Relaxed surfaces of Fe5CoSc3 (P-3m1)

Miller indices refer to the conventional cell with roughly a = 5.0 Å, c = 12.1 Å. A slab's termination, or an adsorbate's site, needn't be the most stable one. Unless it was free, the lattice is the bulk crystal's, which may come from another functional.

A (0001) slab (4 Co, 20 Fe and 12 Sc atoms, net moment 44.4 μB), relaxed in r2SCAN with the first 14 atoms held:
36
Lattice="4.9901 0 0 0 8.6432 0 0 0 27.0041" pbc="T T F"
Fe 0 0 11.495
Fe 2.495 4.322 11.495
Sc 0 2.881 11.997
Sc 2.495 7.203 11.997
Fe 1.247 0.72 13.53
Fe 3.743 0.72 13.53
Fe 2.495 2.881 13.53
Fe 1.248 5.042 13.53
Fe 3.742 5.042 13.53
Fe 0 7.203 13.53
Sc 0 2.881 15.034
Sc 2.495 7.203 15.034
Co 2.495 1.441 15.541
Co 0 5.762 15.541
Co 2.495 7.221 7.643
Sc 2.495 1.47 7.979
Sc 0 5.75 7.957
Fe 2.495 5.75 9.446
Fe 0 1.457 9.468
Fe 1.25 3.588 9.474
Fe 3.74 3.588 9.474
Fe 1.242 7.933 9.457
Fe 3.748 7.933 9.457
Sc 2.495 1.442 10.976
Sc 0 5.756 10.972
Sc 2.495 4.326 16.052
Sc 0 8.64 16.05
Fe 1.25 6.502 17.535
Fe 3.74 6.502 17.535
Fe 1.253 2.148 17.551
Fe 3.737 2.148 17.551
Fe 0 4.335 17.556
Fe 2.495 8.621 17.552
Sc 0 8.625 19.031
Sc 2.495 4.334 19.052
Co 0 2.867 19.362

A (0001) slab (2 Co, 10 Fe and 6 Sc atoms, net moment 22.2 μB), relaxed in r2SCAN with the first 8 atoms held:
18
Lattice="4.9901 0 0 -2.4951 4.3216 0 0 0 26.5067" pbc="T T F"
Sc 2.495 1.441 10.993
Fe 0 0 11.495
Sc 0 2.881 11.997
Fe 1.247 0.72 13.53
Fe 3.743 0.72 13.53
Fe 2.495 2.881 13.53
Sc 0 2.881 15.034
Co 2.495 1.441 15.541
Co 0 2.881 7.64
Sc 2.495 1.441 7.943
Fe 0 1.438 9.466
Fe -1.25 3.603 9.466
Fe 1.25 3.603 9.466
Sc 0 0 16.053
Fe -1.238 2.166 17.55
Fe 1.238 2.166 17.55
Fe 0 4.31 17.55
Sc 0 0 19.001

A (10-11) slab (6 Co, 30 Fe and 18 Sc atoms, net moment 67.4 μB), relaxed in r2SCAN with the first 24 atoms held:
54
Lattice="4.9901 0 0 2.4951 12.8525 0 0 0 26.6081" pbc="T T F"
Sc 2.495 2.825 11.018
Sc 4.99 7.098 11.014
Sc 2.495 11.388 11.016
Fe 4.99 4.247 11.526
Fe 2.495 8.514 11.52
Fe 4.99 12.832 11.531
Sc 4.99 1.395 12.037
Sc 2.495 5.668 12.033
Sc 4.99 9.958 12.035
Co 2.495 1.388 13.564
Fe 1.248 3.52 13.561
Fe 3.743 3.52 13.561
Co 4.99 5.652 13.557
Fe 3.742 7.788 13.555
Fe 6.238 7.788 13.555
Fe 2.495 9.946 13.561
Fe 3.742 12.105 13.567
Fe 6.238 12.105 13.567
Sc 4.99 1.372 15.088
Sc 2.495 5.645 15.084
Sc 4.99 9.935 15.086
Fe 2.495 2.793 15.596
Fe 4.99 7.061 15.59
Fe 2.495 11.379 15.601
Fe 4.99 1.514 7.641
Fe 2.495 5.775 7.629
Fe 4.99 9.984 7.607
Sc 2.495 2.854 7.984
Sc 4.99 7.118 7.979
Sc 2.495 11.418 7.994
Fe 1.254 0.695 9.493
Fe 3.736 0.695 9.493
Co 4.99 2.852 9.5
Fe 1.242 4.96 9.48
Fe 3.748 4.96 9.48
Co 2.495 7.108 9.502
Fe 3.738 9.233 9.473
Fe 6.242 9.233 9.473
Fe 4.99 11.4 9.485
Sc 4.99 4.216 16.111
Sc 2.495 8.506 16.105
Sc 4.99 12.789 16.118
Fe 1.236 2.051 17.637
Fe 3.755 2.051 17.637
Co 2.495 4.189 17.635
Fe 1.262 6.317 17.619
Fe 3.728 6.317 17.619
Fe 4.99 8.49 17.628
Fe 3.743 10.645 17.638
Fe 6.237 10.645 17.638
Co 2.495 12.799 17.645
Sc 4.99 4.186 19.061
Sc 2.495 8.47 19.069
Sc 4.99 12.772 19.069

A (10-10) slab (6 Co, 30 Fe and 18 Sc atoms, net moment 67.1 μB), relaxed in r2SCAN with the first 22 atoms held:
54
Lattice="4.9901 0 0 0 12.1041 0 0 0 27.8647" pbc="T T F"
Fe 2.495 0 11.772
Sc 2.495 4.543 11.772
Fe 0 6.052 11.772
Sc 2.495 7.561 11.772
Fe 1.248 10.069 12.492
Fe 3.742 10.069 12.492
Sc 0 0.502 13.212
Fe 2.495 2.035 13.212
Sc 0 3.539 13.212
Co 0 8.059 13.212
Fe 1.248 6.052 13.932
Fe 3.743 6.052 13.932
Co 2.495 4.045 14.653
Sc 2.495 8.565 14.653
Fe 0 10.069 14.653
Sc 2.495 11.602 14.653
Fe 1.247 2.035 15.373
Fe 3.743 2.035 15.373
Fe 0 0 16.093
Sc 0 4.543 16.093
Fe 2.495 6.052 16.093
Sc 0 7.561 16.093
Sc 0 7.485 7.577
Fe 0 12.036 7.604
Fe 1.209 10.007 8.252
Fe 3.781 10.007 8.252
Sc 2.495 0.459 8.834
Sc 2.495 3.667 8.837
Fe 0 1.973 8.933
Co 2.495 8.019 8.909
Fe 1.255 6.062 9.634
Fe 3.735 6.062 9.634
Co 0 4.052 10.286
Fe 2.495 10.071 10.34
Sc 0 11.59 10.346
Sc 0 8.549 10.35
Fe 1.263 2.051 11.002
Fe 3.727 2.051 11.002
Fe 1.23 10.074 16.845
Fe 3.76 10.074 16.845
Sc 2.495 0.506 17.507
Fe 0 1.995 17.521
Sc 2.495 3.548 17.511
Co 2.495 8.058 17.547
Fe 1.257 6.069 18.256
Fe 3.733 6.069 18.256
Co 0 4.034 18.949
Fe 2.495 10.054 18.877
Sc 0 8.492 19.006
Sc 0 11.625 19.042
Fe 1.263 2.112 19.588
Fe 3.727 2.112 19.588
Fe 0 5.861 20.291
Sc 2.495 4.576 20.373

A (01-11) slab (6 Co, 30 Fe and 18 Sc atoms, net moment 66.6 μB), relaxed in r2SCAN with the first 18 atoms held:
54
Lattice="4.9901 0 0 -2.4951 12.8525 0 0 0 26.6024" pbc="T T F"
Sc 2.495 5.731 11.52
Fe 1.248 3.128 11.685
Fe 3.742 3.128 11.685
Co 0 9.527 11.694
Sc 0 0.496 11.86
Fe 0 11.905 12.375
Sc 2.495 10.489 12.881
Fe 2.495 1.453 13.047
Fe -1.248 7.879 13.047
Fe 1.248 7.879 13.047
Sc 0 5.27 13.214
Fe 2.495 3.854 13.72
Sc 0 2.41 14.235
Co 2.495 6.232 14.401
Fe -1.247 12.631 14.41
Fe 1.247 12.631 14.41
Sc 0 10.027 14.575
Fe 2.495 8.606 15.082
Sc 0 4.401 7.515
Fe 1.257 1.718 7.712
Fe 3.733 1.718 7.712
Sc 0 11.962 7.72
Co 2.495 8.079 7.874
Fe 2.495 10.407 8.359
Sc 0 8.967 8.731
Fe 1.252 6.407 9.028
Fe 3.739 6.407 9.028
Fe -2.495 12.85 8.961
Sc 2.495 3.818 9.18
Fe 0 2.421 9.641
Sc 2.495 0.957 10.162
Co 0 4.787 10.334
Fe -1.234 11.177 10.295
Fe 1.234 11.177 10.295
Sc 2.495 8.577 10.486
Fe 0 7.167 11.027
Sc 0 7.18 15.606
Co 2.495 10.98 15.747
Fe 1.262 4.582 15.791
Fe 3.728 4.582 15.791
Sc 2.495 1.95 15.936
Fe 0 0.484 16.458
Sc 0 11.932 16.952
Fe 0 2.908 17.129
Fe -1.259 9.35 17.089
Fe 1.259 9.35 17.089
Sc 2.495 6.785 17.382
Fe 0 5.328 17.722
Co 0 7.671 18.269
Fe 1.259 1.219 18.381
Fe 3.731 1.219 18.381
Sc 2.495 3.816 18.375
Sc 2.495 11.4 18.657
Fe 0 9.998 18.962

A (02-21) slab (10 Co, 50 Fe and 30 Sc atoms, net moment 114 μB), relaxed in r2SCAN with the first 27 atoms held:
90
Lattice="4.9901 0 0 -2.4951 24.591 0 0 0 25.5396" pbc="T T F"
Sc 2.495 5.232 10.908
Sc 0 13.423 10.909
Sc 2.495 21.614 10.91
Fe 2.495 0.759 11.706
Co 0 8.946 11.708
Co 2.495 17.164 11.704
Sc 0 4.496 12.502
Sc 2.495 12.687 12.503
Sc 0 20.878 12.505
Fe 2.495 3.016 12.766
Fe 1.248 7.097 12.77
Fe 3.743 7.097 12.77
Fe 0 11.178 12.773
Fe -1.247 15.311 12.767
Fe 1.247 15.311 12.767
Fe 2.495 19.393 12.77
Fe -1.247 23.474 12.773
Fe 1.247 23.474 12.773
Sc 0 1.507 13.036
Sc 2.495 9.698 13.037
Sc 0 17.907 13.035
Co 2.495 5.248 13.831
Fe 0 13.435 13.833
Co 2.495 21.621 13.835
Sc 2.495 0.772 14.631
Sc 0 8.963 14.632
Sc 2.495 17.171 14.63
Fe 2.495 24.58 7.595
Co 0 16.404 7.705
Sc 2.495 3.743 8.194
Sc 0 12.029 8.18
Sc 2.495 20.199 8.174
Fe 0 2.209 8.591
Fe 1.257 6.27 8.62
Fe 3.733 6.27 8.62
Fe 2.495 10.451 8.592
Fe -1.221 14.562 8.604
Fe 1.221 14.562 8.604
Fe 0 18.621 8.567
Fe -1.282 22.714 8.604
Fe 1.282 22.714 8.604
Sc 2.495 0.679 8.741
Sc 0 8.909 8.712
Sc 2.495 17.124 8.723
Co 0 4.466 9.573
Fe 2.495 12.689 9.581
Co 0 20.864 9.569
Sc 0 0.008 10.396
Sc 2.495 8.21 10.391
Sc 0 16.428 10.384
Fe 1.265 2.63 10.608
Fe 3.725 2.63 10.608
Fe 0 6.747 10.638
Fe 1.23 10.797 10.602
Fe 3.76 10.797 10.602
Fe 2.495 14.939 10.648
Fe -1.261 19.023 10.607
Fe 1.261 19.023 10.607
Fe 0 23.098 10.65
Fe 1.264 3.395 14.935
Fe 3.726 3.395 14.935
Fe 2.495 7.444 14.898
Fe 1.229 11.57 14.931
Fe 3.762 11.57 14.931
Fe 0 15.662 14.891
Fe -1.261 19.772 14.926
Fe 1.261 19.772 14.926
Fe 2.495 23.848 14.891
Sc 0 5.978 15.145
Sc 2.495 14.183 15.136
Sc 0 22.367 15.15
Fe 0 1.506 15.958
Co 2.495 9.707 15.957
Co 0 17.944 15.965
Sc 2.495 5.273 16.826
Sc 0 13.481 16.821
Sc 2.495 21.681 16.813
Fe 0 3.738 16.947
Fe 1.238 7.9 16.914
Fe 3.753 7.9 16.914
Fe 2.495 11.901 16.924
Fe -1.254 16.126 16.909
Fe 1.254 16.126 16.909
Fe -1.219 24.229 16.937
Fe 1.219 24.229 16.937
Fe 0 20.191 16.964
Sc 0 10.418 17.341
Sc 2.495 2.164 17.361
Sc 2.495 18.627 17.35
Co 0 22.39 17.844

A (01-12) slab (6 Co, 30 Fe and 18 Sc atoms, net moment 67.9 μB), relaxed in r2SCAN with the first 24 atoms held:
54
Lattice="4.9901 0 0 0 14.8733 0 0 0 25.4713" pbc="T T F"
Fe 1.248 3.749 10.967
Fe 3.742 3.749 10.967
Fe 1.248 8.692 10.977
Fe 3.743 8.692 10.977
Fe 1.247 13.636 10.987
Fe 3.743 13.636 10.987
Sc 0 1.266 11.855
Sc 0 6.228 11.852
Sc 0 11.176 11.859
Fe 2.495 0.018 12.746
Fe 2.495 2.511 12.736
Fe 2.495 5.004 12.725
Co 2.495 7.478 12.729
Fe 2.495 9.948 12.736
Co 2.495 12.418 12.742
Sc 0 3.757 13.616
Sc 0 8.72 13.613
Sc 0 13.668 13.62
Fe 1.248 1.274 14.504
Fe 3.742 1.274 14.504
Fe 1.247 6.26 14.484
Fe 3.743 6.26 14.484
Fe 1.248 11.204 14.494
Fe 3.743 11.204 14.494
Fe 1.306 1.179 7.602
Fe 3.684 1.179 7.602
Fe 1.303 6.215 7.621
Fe 3.687 6.215 7.621
Sc 2.495 3.704 8.228
Sc 2.495 8.724 8.285
Sc 2.495 13.614 8.29
Fe 0 2.492 9.193
Co 0 4.98 9.22
Fe 0 7.48 9.204
Fe 0 14.848 9.231
Co 0 9.881 9.328
Fe 0 12.337 9.297
Sc 2.495 1.248 10.112
Sc 2.495 6.217 10.107
Sc 2.495 11.17 10.154
Sc 2.495 8.705 15.304
Sc 2.495 3.763 15.354
Sc 2.495 13.661 15.351
Co 0 0.076 16.137
Fe 0 7.57 16.186
Co 0 10.063 16.162
Fe 0 12.476 16.227
Fe 0 2.516 16.273
Fe 0 5.042 16.253
Sc 2.495 11.11 17.105
Sc 2.495 1.269 17.184
Sc 2.495 6.238 17.189
Fe 1.31 3.772 17.861
Fe 3.68 3.772 17.861

A (10-12) slab (6 Co, 30 Fe and 18 Sc atoms, net moment 68.6 μB), relaxed in r2SCAN with the first 21 atoms held:
54
Lattice="4.9901 0 0 0 14.8733 0 0 0 25.1427" pbc="T T F"
Fe 1.247 7.776 10.659
Fe 3.743 7.776 10.659
Sc 0 14.405 10.967
Fe 0 2.414 11.255
Fe 0 9.851 11.255
Sc 0 5.296 11.544
Fe 1.247 11.925 11.852
Fe 3.743 11.925 11.852
Sc 2.495 3.642 12.132
Fe 2.495 6.52 12.418
Co 2.495 13.98 12.434
Sc 2.495 9.422 12.719
Fe 1.248 1.158 13.014
Fe 3.743 1.158 13.014
Sc 0 7.768 13.308
Co 0 3.21 13.594
Fe 0 10.67 13.61
Sc 0 13.548 13.895
Fe 1.248 5.265 14.176
Fe 3.742 5.265 14.176
Sc 2.495 11.893 14.484
Sc 2.495 2.043 7.52
Fe 2.495 12.443 7.835
Fe 2.495 5.019 7.877
Sc 2.495 7.855 8.022
Fe 1.267 14.5 8.403
Fe 3.723 14.5 8.403
Sc 0 6.061 8.581
Co 0 1.615 8.931
Fe 0 8.955 8.966
Sc 0 11.972 9.121
Fe 1.249 3.647 9.482
Fe 3.741 3.647 9.482
Sc 2.495 10.287 9.834
Co 2.495 5.73 10.078
Fe 2.495 13.171 10.079
Sc 2.495 1.186 10.393
Fe 2.495 7.331 14.798
Fe 2.495 14.764 14.76
Sc 2.495 2.78 15.029
Fe 1.254 9.447 15.376
Fe 3.736 9.447 15.376
Sc 0 1.094 15.725
Fe 0 3.991 15.944
Co 0 11.492 15.941
Sc 0 7.002 16.256
Fe 1.273 13.462 16.491
Fe 3.717 13.462 16.491
Sc 2.495 5.204 16.866
Co 2.495 0.69 16.986
Fe 2.495 8.107 16.995
Sc 2.495 11.049 17.356
Fe 1.306 2.725 17.546
Fe 3.685 2.725 17.546

A (11-20) slab (10 Co, 50 Fe and 30 Sc atoms, net moment 110.5 μB), relaxed in r2SCAN with the first 36 atoms held:
90
Lattice="8.6432 0 0 0 12.1041 0 0 0 26.128" pbc="T T F"
Fe 4.322 0 11.193
Sc 7.203 0.502 11.193
Fe 2.881 2.035 11.193
Sc 7.203 3.539 11.193
Co 1.441 4.045 11.193
Sc 4.322 4.543 11.193
Fe 0 6.052 11.193
Sc 4.322 7.561 11.193
Co 7.203 8.059 11.193
Sc 1.441 8.565 11.193
Fe 5.762 10.069 11.193
Sc 1.441 11.602 11.193
Fe 0.72 2.035 12.441
Fe 5.042 2.035 12.44
Fe 2.161 6.052 12.44
Fe 6.482 6.052 12.44
Fe 3.601 10.069 12.44
Fe 7.923 10.069 12.441
Fe 0 0 13.688
Sc 2.881 0.502 13.688
Fe 7.203 2.035 13.688
Sc 2.881 3.539 13.688
Co 5.762 4.045 13.688
Sc 0 4.543 13.688
Fe 4.322 6.052 13.688
Sc 0 7.561 13.688
Co 2.881 8.059 13.688
Sc 5.762 8.565 13.688
Fe 1.44 10.069 13.688
Sc 5.762 11.602 13.688
Fe 0.72 2.035 14.935
Fe 5.042 2.035 14.936
Fe 2.161 6.052 14.935
Fe 6.482 6.052 14.935
Fe 3.601 10.069 14.936
Fe 7.923 10.069 14.935
Fe 6.44 5.939 7.542
Fe 2.203 6.165 7.542
Fe 0.692 1.988 7.558
Fe 5.094 2.135 7.55
Fe 3.55 9.969 7.55
Fe 7.951 10.116 7.558
Sc 2.859 0.476 8.648
Sc 5.785 11.628 8.648
Sc 2.913 3.563 8.651
Sc 8.621 4.52 8.658
Sc 0.023 7.584 8.658
Sc 5.73 8.541 8.651
Fe 0 0 8.769
Fe 7.21 2.035 8.762
Co 5.764 4.048 8.781
Fe 4.322 6.052 8.76
Co 2.88 8.056 8.781
Fe 1.433 10.069 8.762
Fe 0.74 2.048 9.921
Fe 5.026 2.015 9.926
Fe 2.146 6.034 9.929
Fe 6.497 6.07 9.929
Fe 3.617 10.089 9.926
Fe 7.903 10.057 9.921
Fe 4.322 0 16.212
Sc 7.213 0.51 16.167
Fe 2.872 2.035 16.227
Sc 7.191 3.54 16.16
Co 1.431 4.04 16.217
Sc 4.322 4.544 16.166
Fe 0 6.052 16.225
Sc 4.321 7.56 16.166
Co 7.212 8.064 16.217
Sc 1.452 8.564 16.16
Fe 5.771 10.069 16.227
Sc 1.43 11.594 16.167
Fe 5.016 2.014 17.431
Fe 2.135 6.019 17.442
Fe 6.508 6.085 17.442
Fe 3.627 10.09 17.431
Fe 0.733 2.05 17.461
Fe 7.91 10.054 17.461
Co 5.749 4.053 18.448
Co 2.895 8.051 18.448
Fe 0 0 18.582
Sc 2.812 0.462 18.625
Fe 7.175 2.058 18.567
Fe 4.322 6.052 18.557
Fe 1.468 10.046 18.567
Sc 5.831 11.642 18.625
Sc 2.978 3.599 18.66
Sc 8.532 4.488 18.655
Sc 0.111 7.616 18.655
Sc 5.665 8.506 18.66

A (10-13) slab (8 Co, 40 Fe and 24 Sc atoms, net moment 89.6 μB), relaxed in r2SCAN with the first 27 atoms held:
72
Lattice="4.9901 0 0 2.4951 17.7368 0 0 0 26.5893" pbc="T T F"
Sc 2.495 14.519 11.142
Fe 2.495 4.765 11.249
Sc 4.99 12.781 11.391
Co 4.99 1.288 11.746
Fe 3.743 10.175 11.767
Fe 6.237 10.175 11.767
Sc 2.495 7.55 12.121
Fe 4.99 15.549 12.245
Sc 4.99 5.812 12.37
Fe 1.248 3.186 12.724
Fe 3.742 3.186 12.724
Co 2.495 12.074 12.745
Sc 2.495 0.581 13.099
Fe 4.99 8.596 13.241
Sc 2.495 16.579 13.348
Fe 2.495 5.101 13.72
Fe 3.743 13.97 13.72
Fe 6.238 13.97 13.72
Sc 4.99 11.36 14.091
Fe 4.99 1.606 14.199
Sc 2.495 9.622 14.34
Fe 1.248 7.016 14.716
Fe 3.742 7.016 14.716
Co 4.99 15.866 14.695
Sc 4.99 4.391 15.07
Fe 2.495 12.39 15.194
Sc 2.495 2.653 15.319
Sc 4.99 5.163 7.536
Fe 1.239 2.617 7.941
Fe 3.751 2.617 7.941
Fe 2.495 11.487 7.919
Sc 2.495 0.02 8.2
Fe 4.99 7.944 8.411
Sc 2.495 15.845 8.475
Co 2.495 4.445 8.832
Fe 3.739 13.351 8.907
Fe 6.242 13.351 8.907
Sc 4.99 10.751 9.135
Fe 4.99 0.952 9.258
Sc 2.495 8.915 9.361
Fe 1.242 6.333 9.757
Fe 3.749 6.333 9.757
Co 4.99 15.235 9.756
Sc 4.99 3.723 10.174
Fe 2.495 11.735 10.271
Sc 2.495 1.988 10.413
Fe 4.99 8.284 10.742
Fe 3.745 17.127 10.716
Fe 6.236 17.127 10.716
Fe 1.245 0.026 15.706
Fe 3.745 0.026 15.706
Co 4.99 8.89 15.712
Sc 2.495 15.187 16.051
Fe 2.495 5.467 16.201
Sc 4.99 13.435 16.271
Fe 4.99 1.933 16.691
Fe 3.742 10.823 16.686
Fe 6.238 10.823 16.686
Sc 2.495 8.253 17.109
Fe 4.99 16.188 17.156
Sc 4.99 6.413 17.363
Fe 1.242 3.838 17.605
Fe 3.748 3.838 17.605
Co 2.495 12.711 17.606
Sc 2.495 1.293 18.041
Fe 4.99 9.208 18.013
Sc 2.495 17.188 18.34
Co 2.495 5.689 18.467
Fe 3.756 14.533 18.501
Fe 6.225 14.533 18.501
Sc 4.99 11.995 18.906
Fe 4.99 2.28 19.022

A (01-13) slab (8 Co, 40 Fe and 24 Sc atoms, net moment 89.9 μB), relaxed in r2SCAN with the first 27 atoms held:
72
Lattice="4.9901 0 0 -2.4951 17.7368 0 0 0 27.7054" pbc="T T F"
Sc 2.495 4.922 11.762
Fe 0 8.759 11.873
Sc 2.495 12.577 12.007
Fe 0 6.318 12.378
Fe -1.248 15.186 12.378
Fe 1.248 15.186 12.378
Sc 2.495 0.059 12.75
Fe 0 3.876 12.883
Sc 2.495 7.713 12.994
Fe -1.248 10.339 13.348
Fe 1.248 10.339 13.348
Co 0 1.451 13.369
Sc 0 12.944 13.724
Fe 2.495 16.766 13.853
Sc 2.495 2.85 13.982
Co 2.495 14.343 14.336
Fe 1.247 5.455 14.357
Fe 3.743 5.455 14.357
Sc 0 8.081 14.711
Fe 2.495 11.918 14.823
Sc 0 15.736 14.956
Fe 1.248 0.608 15.327
Fe 3.743 0.608 15.327
Fe 2.495 9.477 15.327
Sc 0 3.218 15.699
Fe 2.495 7.035 15.832
Sc 0 10.872 15.943
Fe 1.182 4.03 7.6
Fe 3.808 4.03 7.6
Sc 0 6.574 7.8
Co 2.495 7.987 8.626
Sc 0 1.747 8.747
Fe 2.495 5.569 8.932
Sc 0 9.484 8.994
Fe 2.495 3.125 9.432
Fe -1.255 12.048 9.543
Fe 1.255 12.048 9.543
Sc 2.495 14.663 9.717
Fe 2.495 0.663 9.992
Sc 0 4.54 10.066
Fe 1.223 7.197 10.372
Fe 3.767 7.197 10.372
Co 0 16.004 10.52
Sc 2.495 9.776 10.777
Fe 0 13.635 10.879
Sc 2.495 17.433 11.065
Fe 1.239 2.267 11.381
Fe 3.751 2.267 11.381
Co 0 11.169 11.381
Co 2.495 4.605 16.313
Fe -1.256 13.523 16.326
Fe 1.256 13.523 16.326
Sc 2.495 16.102 16.646
Fe 2.495 2.184 16.82
Sc 0 6.009 16.903
Co 0 17.549 17.197
Fe 1.264 8.6 17.323
Fe 3.726 8.6 17.323
Sc 2.495 11.232 17.645
Fe 0 15.124 17.719
Sc 0 1.15 18.005
Fe 1.215 3.78 18.218
Fe 3.775 3.78 18.218
Fe 0 12.657 18.281
Sc 2.495 6.296 18.658
Fe 0 10.177 18.795
Sc 2.495 14.024 18.961
Co 0 7.731 19.132
Fe 0 5.41 19.613
Sc 2.495 9.162 19.921
Fe -1.309 11.734 20.102
Fe 1.309 11.734 20.102

A (11-22) slab (10 Co, 50 Fe and 30 Sc atoms, net moment 112 μB), relaxed in r2SCAN with the first 33 atoms held:
90
Lattice="8.6432 0 0 0 13.0924 0 0 0 26.2363" pbc="T T F"
Fe 0.72 12.596 11.11
Fe 5.042 12.596 11.111
Sc 1.441 9.775 11.297
Fe 4.322 3.693 11.488
Fe 4.322 10.239 11.488
Sc 7.203 10.704 11.68
Fe 3.601 7.883 11.866
Fe 7.923 7.882 11.866
Sc 0 5.089 12.063
Co 2.881 5.548 12.253
Fe 2.881 12.121 12.264
Sc 5.762 6.017 12.446
Fe 2.161 3.218 12.642
Fe 6.482 3.218 12.642
Sc 7.203 0.419 12.837
Co 1.441 0.887 13.03
Fe 1.44 7.407 13.019
Sc 4.322 1.347 13.22
Fe 0.72 11.645 13.417
Fe 5.042 11.645 13.417
Sc 5.762 8.824 13.604
Fe 0 2.742 13.795
Fe 0 9.288 13.795
Sc 2.881 9.753 13.986
Fe 3.601 6.931 14.173
Fe 7.923 6.932 14.172
Sc 4.322 4.138 14.37
Co 7.203 4.597 14.56
Fe 7.203 11.17 14.571
Sc 1.441 5.066 14.753
Fe 2.161 2.267 14.948
Fe 6.482 2.267 14.948
Sc 2.881 12.56 15.144
Sc 0.024 6.857 7.477
Fe 2.852 1.017 7.787
Sc 5.68 7.835 7.89
Co 2.778 7.349 7.962
Sc 7.329 2.286 8.124
Fe 2.112 5.081 8.114
Fe 6.506 5.156 8.118
Fe 1.411 9.235 8.463
Co 1.447 2.736 8.583
Sc 4.326 3.249 8.557
Fe 0.731 0.457 8.863
Fe 4.996 0.527 8.878
Sc 5.826 10.823 8.969
Fe 8.638 4.616 9.186
Fe 0.002 11.174 9.239
Sc 2.84 11.663 9.306
Fe 7.904 8.829 9.513
Fe 3.631 8.836 9.574
Sc 4.302 6.026 9.8
Co 7.196 6.509 9.944
Fe 7.199 13.09 9.97
Sc 1.421 6.962 10.164
Fe 6.472 4.153 10.303
Fe 2.171 4.164 10.351
Sc 2.89 1.36 10.558
Co 5.77 1.852 10.709
Fe 5.766 8.377 10.683
Sc 8.633 2.287 10.912
Fe 5.76 6.451 15.331
Co 5.756 13.026 15.36
Sc 8.634 0.394 15.507
Fe 0.704 10.695 15.709
Fe 5.055 10.72 15.757
Sc 1.447 7.886 15.885
Fe 4.327 1.769 16.117
Fe 4.324 8.33 16.118
Sc 7.203 8.803 16.255
Fe 3.612 5.995 16.502
Fe 7.89 5.974 16.496
Sc 0.052 3.176 16.756
Co 2.883 3.666 16.814
Fe 2.882 10.235 16.87
Sc 5.706 4.04 17.131
Fe 6.527 1.214 17.204
Fe 2.173 1.329 17.217
Sc 7.203 11.587 17.505
Co 1.435 12.131 17.48
Fe 1.439 5.563 17.584
Fe 5.011 9.724 17.923
Fe 0.786 9.77 17.948
Sc 4.189 12.553 17.94
Sc 5.782 6.921 18.234
Fe 0.033 0.726 18.293
Fe 0.055 7.423 18.275
Sc 2.83 7.913 18.619
Fe 3.546 5.071 18.662
Fe 7.941 5.101 18.684

A (10-14) slab (10 Co, 50 Fe and 30 Sc atoms, net moment 110.9 μB), relaxed in r2SCAN with the first 36 atoms held:
90
Lattice="4.9901 0 0 0 21.1028 0 0 0 26.0834" pbc="T T F"
Fe 1.248 1.701 11.182
Fe 3.743 1.701 11.182
Sc 0 4.337 11.179
Sc 2.495 6.093 11.176
Fe 1.248 8.726 11.168
Fe 3.742 8.726 11.168
Sc 0 11.375 11.184
Sc 2.495 13.131 11.181
Fe 1.247 15.78 11.197
Fe 3.743 15.78 11.197
Sc 0 18.412 11.189
Sc 2.495 20.168 11.186
Co 2.495 3.442 12.413
Fe 0 6.955 12.408
Fe 2.495 10.483 12.422
Fe 0 14.01 12.436
Co 2.495 17.523 12.431
Fe 0 21.034 12.422
Fe 1.247 5.186 13.647
Fe 3.743 5.186 13.647
Sc 2.495 0.797 13.658
Sc 0 2.553 13.654
Sc 2.495 7.835 13.663
Sc 0 9.591 13.659
Fe 1.248 12.24 13.676
Fe 3.742 12.24 13.676
Sc 2.495 14.872 13.668
Sc 0 16.628 13.664
Fe 1.248 19.264 13.661
Fe 3.743 19.264 13.661
Fe 2.495 3.415 14.886
Fe 0 6.943 14.901
Fe 2.495 10.47 14.915
Co 0 13.983 14.909
Fe 2.495 17.494 14.901
Co 0 21.005 14.892
Fe 0 14.005 7.547
Fe 0 6.973 7.565
Co 2.495 10.58 7.641
Fe 2.495 17.626 7.565
Fe 0 21.029 7.592
Co 2.495 3.551 7.651
Sc 0 2.659 8.621
Sc 2.495 7.855 8.647
Sc 0 9.689 8.621
Sc 2.495 0.818 8.663
Fe 1.241 12.287 8.748
Fe 3.749 12.287 8.748
Sc 2.495 14.888 8.661
Sc 0 16.718 8.653
Fe 1.241 5.258 8.762
Fe 3.749 5.258 8.762
Fe 1.249 19.318 8.783
Fe 3.741 19.318 8.783
Fe 2.495 3.444 9.921
Co 0 7.005 9.911
Fe 2.495 10.47 9.911
Fe 0 14.046 9.924
Fe 2.495 17.528 9.932
Co 0 21.087 9.93
Sc 0 4.307 16.122
Sc 2.495 6.05 16.122
Sc 0 11.345 16.127
Sc 2.495 13.091 16.132
Sc 0 18.375 16.114
Sc 2.495 20.12 16.121
Fe 1.248 1.643 16.174
Fe 3.742 1.643 16.174
Fe 1.249 8.699 16.198
Fe 3.741 8.699 16.198
Fe 1.248 15.715 16.184
Fe 3.742 15.715 16.184
Fe 2.495 3.386 17.387
Fe 0 6.955 17.419
Co 2.495 10.436 17.406
Fe 0 13.967 17.416
Co 2.495 17.451 17.382
Fe 0 20.983 17.383
Fe 1.248 5.165 18.522
Fe 3.742 5.165 18.522
Fe 1.247 12.175 18.507
Fe 3.743 12.175 18.507
Fe 1.243 19.196 18.485
Fe 3.747 19.196 18.485
Sc 2.495 0.678 18.575
Sc 0 2.6 18.562
Sc 2.495 7.728 18.578
Sc 0 9.634 18.568
Sc 2.495 14.75 18.587
Sc 0 16.663 18.556
